Relaxed crystal structures

Cu5FeRh6O13 (P-6m2), relaxed in r2SCAN+U:
{"group": "P-6m2", "cell": {"a": 3.127, "c": 34.397}, "sites": [["Fe", "1c", "1/3", "2/3", 0], ["O", "1a", 0, 0, 0], ["O", "2h", "1/3", "2/3", 0.0605], ["Rh", "2g", 0, 0, 0.0893], ["O", "2i", "2/3", "1/3", 0.1179], ["Cu", "2i", "2/3", "1/3", 0.1715], ["O", "2i", "2/3", "1/3", 0.2251], ["Rh", "2h", "1/3", "2/3", 0.2536], ["O", "2g", 0, 0, 0.2822], ["Cu", "2g", 0, 0, 0.3357], ["O", "2g", 0, 0, 0.3893], ["Rh", "2i", "2/3", "1/3", 0.4179], ["O", "2h", "1/3", "2/3", 0.4464], ["Cu", "1d", "1/3", "2/3", 0.5]]}

Cu6FeAlRh6O15 (P3m1), relaxed in r2SCAN+U:
{"group": "P3m1", "cell": {"a": 3.091, "c": 40.206}, "sites": [["Fe", "1b", "1/3", "2/3", 0], ["O", "1a", 0, 0, 0], ["O", "1b", "1/3", "2/3", 0.0519], ["Rh", "1a", 0, 0, 0.077], ["O", "1c", "2/3", "1/3", 0.102], ["Cu", "1c", "2/3", "1/3", 0.1479], ["O", "1c", "2/3", "1/3", 0.1938], ["Rh", "1b", "1/3", "2/3", 0.2188], ["O", "1a", 0, 0, 0.2437], ["Cu", "1a", 0, 0, 0.2897], ["O", "1a", 0, 0, 0.3356], ["Rh", "1c", "2/3", "1/3", 0.3605], ["O", "1b", "1/3", "2/3", 0.3855], ["Cu", "1b", "1/3", "2/3", 0.4313], ["O", "1b", "1/3", "2/3", 0.4776], ["Al", "1a", 0, 0, 0.5], ["O", "1c", "2/3", "1/3", 0.5223], ["Cu", "1c", "2/3", "1/3", 0.5687], ["O", "1c", "2/3", "1/3", 0.6145], ["Rh", "1b", "1/3", "2/3", 0.6394], ["O", "1a", 0, 0, 0.6644], ["Cu", "1a", 0, 0, 0.7103], ["O", "1a", 0, 0, 0.7562], ["Rh", "1b", "1/3", "2/3", 0.7812], ["O", "1c", "2/3", "1/3", 0.8062], ["Cu", "1c", "2/3", "1/3", 0.8521], ["O", "1c", "2/3", "1/3", 0.898], ["Rh", "1a", 0, 0, 0.923], ["O", "1b", "1/3", "2/3", 0.9481]]}

Cu5FeAlRh5O13 (P3m1), relaxed in r2SCAN+U:
{"group": "P3m1", "cell": {"a": 3.092, "c": 34.497}, "sites": [["Fe", "1b", "1/3", "2/3", 0], ["O", "1a", 0, 0, 0], ["O", "1b", "1/3", "2/3", 0.0605], ["Rh", "1a", 0, 0, 0.0898], ["O", "1c", "2/3", "1/3", 0.1189], ["Cu", "1c", "2/3", "1/3", 0.1724], ["O", "1c", "2/3", "1/3", 0.2259], ["Rh", "1b", "1/3", "2/3", 0.2549], ["O", "1a", 0, 0, 0.284], ["Cu", "1a", 0, 0, 0.3374], ["O", "1a", 0, 0, 0.3914], ["Al", "1c", "2/3", "1/3", 0.4175], ["O", "1b", "1/3", "2/3", 0.4435], ["Cu", "1b", "1/3", "2/3", 0.4975], ["O", "1b", "1/3", "2/3", 0.5509], ["Rh", "1c", "2/3", "1/3", 0.5799], ["O", "1a", 0, 0, 0.609], ["Cu", "1a", 0, 0, 0.6625], ["O", "1a", 0, 0, 0.716], ["Rh", "1b", "1/3", "2/3", 0.7451], ["O", "1c", "2/3", "1/3", 0.7741], ["Cu", "1c", "2/3", "1/3", 0.8277], ["O", "1c", "2/3", "1/3", 0.8811], ["Rh", "1a", 0, 0, 0.9102], ["O", "1b", "1/3", "2/3", 0.9395]]}

Cu5MnRh6O13 (P-6m2), relaxed in r2SCAN+U:
{"group": "P-6m2", "cell": {"a": 3.135, "c": 34.118}, "sites": [["Mn", "1c", "1/3", "2/3", 0], ["O", "1a", 0, 0, 0], ["O", "2h", "1/3", "2/3", 0.0581], ["Rh", "2g", 0, 0, 0.0867], ["O", "2i", "2/3", "1/3", 0.1155], ["Cu", "2i", "2/3", "1/3", 0.1695], ["O", "2i", "2/3", "1/3", 0.2235], ["Rh", "2h", "1/3", "2/3", 0.2521], ["O", "2g", 0, 0, 0.2807], ["Cu", "2g", 0, 0, 0.3347], ["O", "2g", 0, 0, 0.3887], ["Rh", "2i", "2/3", "1/3", 0.4174], ["O", "2h", "1/3", "2/3", 0.446], ["Cu", "1d", "1/3", "2/3", 0.5]]}
